Relaxed structures from a DFT study of gaseous SbCl2(OEt); name: dichloro(ethoxo)antimony

They can include metastable forms and fragments. An ion may have rearranged or come apart. Learned potentials proposed many of the starting structures.

The neutral form of SbCl2(OEt) (2 C, 2 Cl, 5 H, 1 O and 1 Sb atoms, singlet), relaxed in ωB97X-D3(BJ):
11
pbc="F F F"
Sb 1.649 1.944 0.595
Cl 3.2 0.599 -0.521
Cl 0.754 2.92 -1.331
C -1.213 -1.189 0.428
C -0.215 -0.224 -0.177
O 0.296 0.613 0.866
H -0.733 -1.809 1.188
H -1.619 -1.842 -0.35
H -2.039 -0.646 0.892
H -0.691 0.4 -0.941
H 0.612 -0.764 -0.649

The cation of SbCl2(OEt) (2 C, 2 Cl, 5 H, 1 O and 1 Sb atoms, charge +1, doublet), relaxed in ωB97X-D3(BJ):
11
pbc="F F F"
Sb 1.643 2.063 0.992
Cl 2.849 1.336 -0.803
Cl -0.033 3.11 -0.141
C -1.275 -1.155 0.017
C 0.077 -0.474 -0.09
O 0.389 0.287 1
H -1.375 -1.69 0.962
H -1.382 -1.859 -0.809
H -2.061 -0.4 -0.056
H 0.288 0.05 -1.033
H 0.88 -1.267 -0.038

The anion of SbCl2(OEt) (2 C, 2 Cl, 5 H, 1 O and 1 Sb atoms, charge -1, doublet), relaxed in ωB97X-D3(BJ):
11
pbc="F F F"
Sb 1.416 2.064 0.746
Cl 0.922 1.242 3.158
Cl 1.129 2.871 -1.7
C -0.528 -1.496 -0.516
C -0.411 -0.057 -0.041
O 0.953 0.261 0.122
H -0.078 -2.171 0.217
H -1.579 -1.774 -0.652
H -0.006 -1.622 -1.468
H -0.945 0.065 0.912
H -0.871 0.617 -0.778

The neutral form of SbCl(OEt) (2 C, 1 Cl, 5 H, 1 O and 1 Sb atoms, doublet), relaxed in ωB97X-D3(BJ):
10
pbc="F F F"
Sb 0.085 -1.647 1.95
Cl -2.08 -1.824 1.06
C 0.504 0.109 -1.037
C -0.034 0.78 0.215
O 0.46 0.175 1.406
H 0.171 0.646 -1.929
H 0.144 -0.921 -1.112
H 1.596 0.097 -1.024
H -1.129 0.761 0.216
H 0.284 1.825 0.256

The cation of SbCl(OEt) (2 C, 1 Cl, 5 H, 1 O and 1 Sb atoms, charge +1, singlet), relaxed in ωB97X-D3(BJ):
10
pbc="F F F"
Sb -0.091 -1.502 2.216
Cl -2.016 -1.913 1.111
C 0.511 0.146 -1.099
C -0.026 0.749 0.178
O 0.504 0.014 1.329
H 0.166 0.743 -1.946
H 0.147 -0.876 -1.24
H 1.602 0.147 -1.101
H -1.116 0.722 0.221
H 0.319 1.771 0.331

The anion of SbCl(OEt) (2 C, 1 Cl, 5 H, 1 O and 1 Sb atoms, charge -1, singlet), relaxed in ωB97X-D3(BJ):
10
pbc="F F F"
Sb -0.045 2.623 -0.362
Cl -1.495 1.739 -2.164
C -0.24 -1.071 -0.06
C 0.593 -0.065 0.727
O 1.076 0.974 -0.083
H 0.346 -1.478 -0.89
H -1.12 -0.58 -0.48
H -0.563 -1.898 0.584
H 1.461 -0.579 1.172
H -0.014 0.334 1.555
